Relaxed structures from a DFT study of these cases:
- bis(cyclopentadienyl)ruthenium adsorbed on a full inhibitor layer of acetic acid (bound by AcOH → C2H3O2* + ½ H2; 7.6 per nm²) on bare Ru(0001)
- the reaction [C2H3O2]* + RuCp2 → C5H5* + [C2H3O2]Ru(C5H5)* (RuCp2 = bis(cyclopentadienyl)ruthenium) at a full inhibitor layer of acetic acid (bound by AcOH → C2H3O2* + ½ H2; 7.6 per nm²) on bare Ru(0001)
- the reaction RuCp2 → C10H9Ru* + H* (by C-H scission; RuCp2 = bis(cyclopentadienyl)ruthenium) at a full inhibitor layer of acetic acid (bound by AcOH → C2H3O2* + ½ H2; 7.6 per nm²) on bare Ru(0001)
- bis(cyclopentadienyl)ruthenium adsorbed on a full inhibitor layer of acetic acid (bound by AcOH → C2H3O2* + ½ H2; 7.6 per nm²), less one molecule per cell, on bare Ru(0001)
- the reaction RuCp2 → C10H9Ru* + H* (by C-H scission; RuCp2 = bis(cyclopentadienyl)ruthenium) at a full inhibitor layer of acetic acid (bound by AcOH → C2H3O2* + ½ H2; 7.6 per nm²), less one molecule per cell, on bare Ru(0001)

They can include metastable forms and reference structures, such as a clean host or a free molecule. Learned potentials proposed many of the starting structures, and made any amorphous part.

A slab (C32H43O22Ru101), relaxed in r2SCAN+rVV10 with the first 50 atoms held:
198
Lattice="13.485 0 0 -6.7425 11.6784 0 0 0 30" pbc="T T F"
Ru 0 1.557 6
Ru 2.697 1.557 6
Ru 5.394 1.557 6
Ru 8.091 1.557 6
Ru 10.788 1.557 6
Ru -1.349 3.893 6
Ru 1.348 3.893 6
Ru 4.045 3.893 6
Ru 6.742 3.893 6
Ru 9.439 3.893 6
Ru -2.697 6.229 6
Ru 0 6.229 6
Ru 2.697 6.229 6
Ru 5.394 6.229 6
Ru 8.091 6.229 6
Ru -4.046 8.564 6
Ru -1.349 8.564 6
Ru 1.348 8.564 6
Ru 4.045 8.564 6
Ru 6.742 8.564 6
Ru -5.394 10.9 6
Ru -2.697 10.9 6
Ru 0 10.9 6
Ru 2.697 10.9 6
Ru 5.394 10.9 6
Ru 1.348 0.779 8.126
Ru 4.045 0.779 8.126
Ru 6.742 0.779 8.126
Ru 9.439 0.779 8.126
Ru 12.136 0.779 8.126
Ru 0 3.114 8.126
Ru 2.697 3.114 8.126
Ru 5.394 3.114 8.126
Ru 8.091 3.114 8.126
Ru 10.788 3.114 8.126
Ru -1.349 5.45 8.126
Ru 1.348 5.45 8.126
Ru 4.045 5.45 8.126
Ru 6.742 5.45 8.126
Ru 9.439 5.45 8.126
Ru -2.697 7.786 8.126
Ru 0 7.786 8.126
Ru 2.697 7.786 8.126
Ru 5.394 7.786 8.126
Ru 8.091 7.786 8.126
Ru -4.046 10.121 8.126
Ru -1.349 10.121 8.126
Ru 1.348 10.121 8.126
Ru 4.045 10.121 8.126
Ru 6.742 10.121 8.126
Ru 8.089 1.546 10.247
Ru 0.001 1.563 10.24
Ru -1.348 3.892 10.25
Ru 6.74 3.887 10.237
Ru 5.383 6.221 10.242
Ru -4.035 8.566 10.243
Ru 1.35 8.563 10.249
Ru 4.038 8.568 10.241
Ru 6.756 8.564 10.237
Ru -5.393 10.901 10.247
Ru 5.391 10.899 10.242
Ru 2.702 1.562 10.258
Ru 5.396 1.56 10.26
Ru 10.789 1.554 10.252
Ru 1.353 3.899 10.26
Ru 4.051 3.899 10.27
Ru 9.437 3.886 10.256
Ru -2.708 6.228 10.26
Ru 0.002 6.226 10.256
Ru 2.701 6.222 10.272
Ru 8.099 6.226 10.253
Ru -1.353 8.561 10.253
Ru -2.701 10.903 10.256
Ru -0.009 10.896 10.251
Ru 2.696 10.902 10.258
Ru 5.43 7.837 12.245
Ru 6.761 0.743 12.288
Ru 1.344 0.753 12.273
Ru 4.064 0.793 12.303
Ru 9.481 0.788 12.306
Ru 12.137 0.76 12.273
Ru 0.027 3.109 12.283
Ru 2.671 3.127 12.307
Ru 5.359 3.085 12.337
Ru 8.116 3.074 12.294
Ru 10.82 3.121 12.29
Ru -1.375 5.435 12.285
Ru 9.414 5.39 12.324
Ru 1.332 5.478 12.318
Ru 6.733 5.592 12.323
Ru -2.7 7.797 12.302
Ru 0.017 7.772 12.279
Ru 2.713 7.808 12.293
Ru 8.112 7.795 12.305
Ru -4.086 10.139 12.297
Ru -1.381 10.094 12.292
Ru 1.321 10.136 12.289
Ru 4.039 10.096 12.298
Ru 6.73 10.114 12.255
Ru 4.057 5.446 12.351
H 6.674 4.073 13.127
C 6.858 6.872 13.952
O 1.311 0.541 14.333
O 6.883 0.577 14.336
O 12.028 0.658 14.323
O 8.175 2.989 14.343
O 0.206 3.068 14.333
O -1.519 5.292 14.345
O 0.081 7.635 14.323
O 9.784 0.801 14.393
O 4.153 0.898 14.392
O 5.251 2.851 14.389
O 2.443 3.101 14.397
O 11.053 3.247 14.368
O 9.15 4.997 14.425
O 4.041 5.353 14.434
O 1.191 5.69 14.415
H 4.752 7.372 14.433
C 5.771 7.724 14.414
O -2.616 7.97 14.374
O 2.755 7.996 14.376
O -1.519 9.927 14.353
O 3.892 9.921 14.377
O -4.257 10.32 14.382
O 1.2 10.288 14.368
H 8.998 6.915 14.696
C 8.021 7.349 14.67
C 10.921 0.73 14.928
C 1.309 3.034 14.938
C -1.98 4.279 14.933
C 0.589 6.661 14.941
C -2.089 8.967 14.936
C -4.841 11.286 14.938
C 0.668 11.281 14.932
C 4.732 1.861 14.963
C 8.586 4.003 14.959
C 3.26 8.998 14.955
C 6.265 8.602 15.452
C 4.538 5.383 15.586
C 7.649 8.373 15.582
H 5.737 9.456 15.849
O 5.766 5.483 15.869
H -5.122 8.974 16.107
H 2.59 5.021 16.336
C 11.028 0.738 16.428
C 1.219 2.917 16.434
C 8.354 3.979 16.44
C -2.011 4.345 16.434
C 0.385 6.702 16.43
C -2.134 9.03 16.436
C 0.629 11.325 16.431
C -4.908 11.354 16.44
C 4.829 1.866 16.462
C 3.221 9.011 16.454
H 7.275 4.009 16.592
H -0.682 6.588 16.612
H 11.635 1.594 16.721
H 5.865 2.052 16.741
H 0.465 2.173 16.684
H -2.465 5.291 16.73
C 3.547 5.341 16.722
H -2.452 10.025 16.741
H -0.412 11.289 16.748
H -5.958 11.372 16.74
H 2.288 0.607 16.767
H 7.79 0.595 16.767
H 4.234 2.692 16.849
H 8.742 3.045 16.85
H 0.904 3.873 16.849
H -0.995 4.323 16.819
H 0.672 7.681 16.809
H -2.808 8.271 16.832
H 4.069 8.421 16.813
H 2.309 8.551 16.816
H -1.132 8.871 16.83
H 3.316 10.022 16.837
H 4.817 11.52 16.751
H 10.053 0.788 16.907
H 4.485 0.927 16.89
H 2.177 2.659 16.875
H 10.913 3.521 16.857
H 8.806 4.837 16.927
H -4.401 10.524 16.919
H 1.169 10.493 16.87
H 0.935 5.932 16.959
H 3.45 6.345 17.139
Ru 6.689 7.043 17.068
H 3.9 4.687 17.52
H 9.143 7.446 18.485
H 7.314 9.446 18.476
C 8.078 7.336 18.63
C 7.114 8.395 18.623
C 5.822 7.8 18.842
C 7.391 6.103 18.917
H 4.883 8.33 18.907
H 7.842 5.127 18.999
C 6.012 6.394 19.046
H 5.228 5.672 19.215

A slab (C32H43O22Ru101), relaxed in r2SCAN+rVV10 with the first 50 atoms held:
198
Lattice="13.485 0 0 -6.7425 11.6784 0 0 0 30" pbc="T T F"
Ru 0 1.557 6
Ru 2.697 1.557 6
Ru 5.394 1.557 6
Ru 8.091 1.557 6
Ru 10.788 1.557 6
Ru -1.349 3.893 6
Ru 1.348 3.893 6
Ru 4.045 3.893 6
Ru 6.742 3.893 6
Ru 9.439 3.893 6
Ru -2.697 6.229 6
Ru 0 6.229 6
Ru 2.697 6.229 6
Ru 5.394 6.229 6
Ru 8.091 6.229 6
Ru -4.046 8.564 6
Ru -1.349 8.564 6
Ru 1.348 8.564 6
Ru 4.045 8.564 6
Ru 6.742 8.564 6
Ru -5.394 10.9 6
Ru -2.697 10.9 6
Ru 0 10.9 6
Ru 2.697 10.9 6
Ru 5.394 10.9 6
Ru 1.348 0.779 8.126
Ru 4.045 0.779 8.126
Ru 6.742 0.779 8.126
Ru 9.439 0.779 8.126
Ru 12.136 0.779 8.126
Ru 0 3.114 8.126
Ru 2.697 3.114 8.126
Ru 5.394 3.114 8.126
Ru 8.091 3.114 8.126
Ru 10.788 3.114 8.126
Ru -1.349 5.45 8.126
Ru 1.348 5.45 8.126
Ru 4.045 5.45 8.126
Ru 6.742 5.45 8.126
Ru 9.439 5.45 8.126
Ru -2.697 7.786 8.126
Ru 0 7.786 8.126
Ru 2.697 7.786 8.126
Ru 5.394 7.786 8.126
Ru 8.091 7.786 8.126
Ru -4.046 10.121 8.126
Ru -1.349 10.121 8.126
Ru 1.348 10.121 8.126
Ru 4.045 10.121 8.126
Ru 6.742 10.121 8.126
Ru 8.092 1.548 10.247
Ru 0.001 1.563 10.239
Ru 6.743 3.882 10.23
Ru 2.695 6.232 10.236
Ru 8.09 6.229 10.238
Ru 1.35 8.564 10.249
Ru 6.744 8.557 10.249
Ru -5.395 10.896 10.247
Ru 5.39 10.897 10.25
Ru 2.704 1.561 10.258
Ru 5.394 1.563 10.257
Ru 10.791 1.553 10.253
Ru -1.347 3.894 10.25
Ru 1.353 3.896 10.253
Ru 4.052 3.899 10.262
Ru 9.433 3.884 10.253
Ru -2.706 6.229 10.253
Ru -0.001 6.229 10.252
Ru 5.393 6.229 10.266
Ru -4.043 8.561 10.25
Ru -1.35 8.565 10.254
Ru 4.053 8.566 10.259
Ru -2.699 10.904 10.262
Ru -0.01 10.899 10.254
Ru 2.701 10.898 10.264
Ru 1.342 0.751 12.268
Ru 4.067 0.807 12.309
Ru 6.765 0.755 12.291
Ru 9.483 0.789 12.307
Ru 12.138 0.763 12.28
Ru 0.032 3.111 12.278
Ru 2.675 3.134 12.308
Ru 5.387 3.105 12.336
Ru 8.094 3.105 12.275
Ru 10.82 3.129 12.288
Ru -1.372 5.438 12.285
Ru 9.41 5.4 12.304
Ru 1.353 5.481 12.297
Ru 4.012 5.456 12.286
Ru -2.695 7.795 12.291
Ru 0.018 7.768 12.286
Ru 2.725 7.798 12.288
Ru 5.415 7.805 12.336
Ru 8.091 7.804 12.315
Ru -4.084 10.141 12.295
Ru -1.375 10.097 12.303
Ru 1.32 10.14 12.29
Ru 4.048 10.09 12.32
Ru 6.727 10.11 12.266
Ru 6.732 5.518 12.361
H 5.422 4.806 13.287
C 6.841 6.753 14.005
O 1.342 0.574 14.324
O 6.919 0.6 14.338
O 12.013 0.689 14.329
O 0.222 3.085 14.319
O 8.088 3.162 14.314
O 0.108 7.606 14.335
O -2.601 7.947 14.34
O 2.78 7.972 14.348
O 9.771 0.838 14.38
O 4.188 0.939 14.386
O 5.326 2.868 14.399
O 2.461 3.162 14.398
O 11.026 3.272 14.356
O 9.185 5.108 14.375
O -1.491 5.292 14.351
O 1.278 5.692 14.373
O -1.5 9.903 14.376
O 3.892 9.909 14.409
O 1.214 10.299 14.359
O -4.197 10.37 14.361
C 5.659 7.388 14.548
H 8.986 7.085 14.614
C 7.981 7.454 14.553
H 4.757 6.813 14.717
C 10.906 0.793 14.928
C 1.322 3.095 14.933
C 8.501 4.188 14.912
C -2.009 4.301 14.931
C 0.695 6.664 14.93
C -2.078 8.933 14.931
C 0.735 11.318 14.93
C -4.744 11.358 14.92
C 4.795 1.883 14.972
C 3.279 8.956 14.961
C 6.109 8.389 15.524
C 7.502 8.432 15.499
H 8.118 9.216 15.888
H 5.506 9.164 15.966
C 8.09 4.329 16.339
H 7.023 4.565 16.339
C 10.992 0.869 16.425
C 1.214 3.046 16.428
C -2.114 4.368 16.428
C 0.668 6.693 16.428
C -2.19 8.91 16.426
C 0.826 11.386 16.424
C -4.675 11.474 16.411
C 4.887 1.858 16.467
C 3.176 8.899 16.458
H 2.341 0.809 16.677
H 11.75 1.604 16.689
H 0.437 2.335 16.706
H -2.354 5.39 16.722
H -3.236 8.745 16.68
H 2.125 8.888 16.733
H 1.825 11.102 16.739
H 7.338 0.709 16.773
H 4.802 0.842 16.847
H 5.818 2.321 16.788
H 10.611 3.685 16.793
H 0.936 4.036 16.789
H 8.623 5.135 16.836
H -0.114 6.019 16.776
H 1.622 6.361 16.826
H 0.443 7.695 16.782
H 3.638 7.971 16.807
H -1.625 8.063 16.814
H -3.939 10.787 16.814
H -5.662 11.268 16.834
H 4.582 11.582 16.811
H 10.036 1.138 16.868
H 4.083 2.466 16.882
H 2.155 2.778 16.891
H 8.206 3.387 16.875
H -1.16 4.088 16.874
H 3.119 4.849 16.926
H 3.663 9.747 16.931
H -1.832 9.834 16.873
H 0.122 10.675 16.86
O 5.286 6.175 17.112
Ru 6.89 7.376 17.503
C 3.494 4.927 17.947
C 4.978 5.18 17.905
H -3.779 7.08 18.035
H -4.788 9.585 18.172
H 3.003 5.784 18.416
H 3.264 4.029 18.517
C 8.772 7.369 18.493
O 5.764 4.501 18.551
C 8.244 8.692 18.562
C 7.871 6.482 19.184
C 6.97 8.617 19.206
H 7.966 5.414 19.289
H 6.306 9.446 19.399
C 6.769 7.254 19.626
H 5.888 6.864 20.113

A slab (C32H43O22Ru101), relaxed in r2SCAN+rVV10 with the first 50 atoms held:
198
Lattice="13.485 0 0 -6.7425 11.6784 0 0 0 30" pbc="T T F"
Ru 0 1.557 6
Ru 2.697 1.557 6
Ru 5.394 1.557 6
Ru 8.091 1.557 6
Ru 10.788 1.557 6
Ru -1.349 3.893 6
Ru 1.348 3.893 6
Ru 4.045 3.893 6
Ru 6.742 3.893 6
Ru 9.439 3.893 6
Ru -2.697 6.229 6
Ru 0 6.229 6
Ru 2.697 6.229 6
Ru 5.394 6.229 6
Ru 8.091 6.229 6
Ru -4.046 8.564 6
Ru -1.349 8.564 6
Ru 1.348 8.564 6
Ru 4.045 8.564 6
Ru 6.742 8.564 6
Ru -5.394 10.9 6
Ru -2.697 10.9 6
Ru 0 10.9 6
Ru 2.697 10.9 6
Ru 5.394 10.9 6
Ru 1.348 0.779 8.126
Ru 4.045 0.779 8.126
Ru 6.742 0.779 8.126
Ru 9.439 0.779 8.126
Ru 12.136 0.779 8.126
Ru 0 3.114 8.126
Ru 2.697 3.114 8.126
Ru 5.394 3.114 8.126
Ru 8.091 3.114 8.126
Ru 10.788 3.114 8.126
Ru -1.349 5.45 8.126
Ru 1.348 5.45 8.126
Ru 4.045 5.45 8.126
Ru 6.742 5.45 8.126
Ru 9.439 5.45 8.126
Ru -2.697 7.786 8.126
Ru 0 7.786 8.126
Ru 2.697 7.786 8.126
Ru 5.394 7.786 8.126
Ru 8.091 7.786 8.126
Ru -4.046 10.121 8.126
Ru -1.349 10.121 8.126
Ru 1.348 10.121 8.126
Ru 4.045 10.121 8.126
Ru 6.742 10.121 8.126
Ru 0.003 1.565 10.249
Ru 5.386 6.226 10.218
Ru 8.092 6.229 10.249
Ru -4.04 8.559 10.246
Ru 6.743 8.57 10.246
Ru -5.395 10.9 10.247
Ru 5.395 10.907 10.245
Ru 2.702 1.557 10.262
Ru 5.398 1.553 10.261
Ru 8.09 1.552 10.262
Ru 10.788 1.561 10.261
Ru -1.349 3.891 10.26
Ru 1.348 3.897 10.262
Ru 4.044 3.888 10.256
Ru 6.75 3.885 10.252
Ru 9.442 3.887 10.264
Ru -2.702 6.227 10.252
Ru 0 6.232 10.259
Ru 2.69 6.222 10.259
Ru -1.35 8.564 10.262
Ru 1.35 8.566 10.256
Ru 4.053 8.568 10.254
Ru -2.699 10.898 10.263
Ru -0.005 10.898 10.265
Ru 2.698 10.899 10.264
Ru 6.7 5.477 12.249
Ru 1.346 0.741 12.289
Ru 4.062 0.79 12.311
Ru 6.769 0.75 12.309
Ru 9.483 0.786 12.314
Ru 12.136 0.78 12.286
Ru 0.029 3.113 12.3
Ru 2.675 3.134 12.303
Ru 5.388 3.091 12.299
Ru 8.09 3.123 12.301
Ru 10.808 3.144 12.309
Ru -1.371 5.445 12.289
Ru 1.345 5.483 12.311
Ru 4.069 5.459 12.27
Ru 9.381 5.456 12.302
Ru 5.424 7.749 12.266
Ru -2.706 7.788 12.296
Ru 0.021 7.773 12.298
Ru 2.733 7.809 12.297
Ru 8.085 7.796 12.266
Ru -4.098 10.121 12.291
Ru -1.383 10.092 12.313
Ru 1.335 10.134 12.303
Ru 4.071 10.093 12.296
Ru 6.725 10.096 12.253
O 5.332 6.241 13.896
O 12.005 0.754 14.336
O -2.698 7.94 14.349
O 1.321 0.494 14.357
O 6.917 0.558 14.366
O 9.759 0.822 14.391
O 4.177 0.951 14.387
O 5.281 2.912 14.362
O 0.23 3.083 14.365
O 2.47 3.157 14.375
O 8.06 3.338 14.357
O 10.927 3.368 14.391
O -1.492 5.338 14.351
O 8.962 5.4 14.38
O 1.31 5.715 14.395
O 0.146 7.632 14.355
O 2.987 7.949 14.395
O -1.575 9.887 14.378
O 4.141 9.867 14.37
O -4.442 10.16 14.361
O 1.256 10.272 14.375
C 10.896 0.801 14.937
C 4.758 1.92 14.948
C 1.347 3.066 14.945
C -2.036 4.373 14.948
C 8.41 4.4 14.935
C -2.176 8.927 14.939
C -5 11.137 14.939
C 0.7 11.249 14.947
C 0.75 6.702 14.95
C 3.573 8.911 14.966
C 5.402 6.45 15.218
H 3.461 5.684 15.592
O 6.159 7.271 15.687
H 4.756 4.536 15.799
C 4.472 5.572 15.992
C 10.977 0.831 16.436
C 4.856 1.917 16.447
C 1.35 2.944 16.441
C -2.064 4.452 16.448
C 8.104 4.488 16.403
C 0.778 6.78 16.45
C -2.272 8.955 16.436
C -5.197 11.045 16.423
C 0.629 11.239 16.446
H 7.058 4.78 16.512
C 3.658 8.917 16.467
H 11.66 1.627 16.731
H 5.9 2.062 16.724
H -2.354 5.462 16.741
H -5.203 10.006 16.744
H -0.419 11.17 16.736
H -6.125 11.544 16.701
H 7.77 0.497 16.837
H 2.143 2.269 16.752
H 0.392 2.57 16.794
H -1.059 4.26 16.826
H -0.162 6.382 16.835
H 0.86 7.822 16.757
H -3.034 8.262 16.783
H 4.709 8.957 16.751
H 3.162 9.809 16.848
H -2.507 9.965 16.77
H 4.656 11.566 16.782
H 4.485 0.981 16.861
H 9.998 0.989 16.884
H 4.282 2.749 16.855
H 8.231 3.51 16.867
H 10.735 3.724 16.871
H 1.545 3.925 16.88
H 8.712 5.239 16.898
H 1.603 6.2 16.858
H 3.202 8.029 16.893
H -1.304 8.676 16.857
H 1.171 10.393 16.86
H -4.372 11.559 16.924
H 4.518 5.812 17.052
H 7.853 7.325 17.212
C 7.994 7.646 18.233
H 5.913 4.449 18.449
H 6.299 9.081 18.49
H -3.678 6.529 18.935
C 7.159 8.585 18.912
C 9.016 7.234 19.143
C 5.962 4.874 19.439
H 4.219 6.285 19.481
C 5.062 5.84 19.987
Ru 7.073 6.68 19.961
C 7.664 8.756 20.238
H 7.745 3.856 20.334
C 6.931 4.557 20.439
C 8.813 7.919 20.381
H 7.254 9.404 20.996
C 5.474 6.115 21.328
H -4.064 7.822 21.267
C 6.628 5.322 21.607
H 4.994 6.799 22.011
H 7.174 5.301 22.537
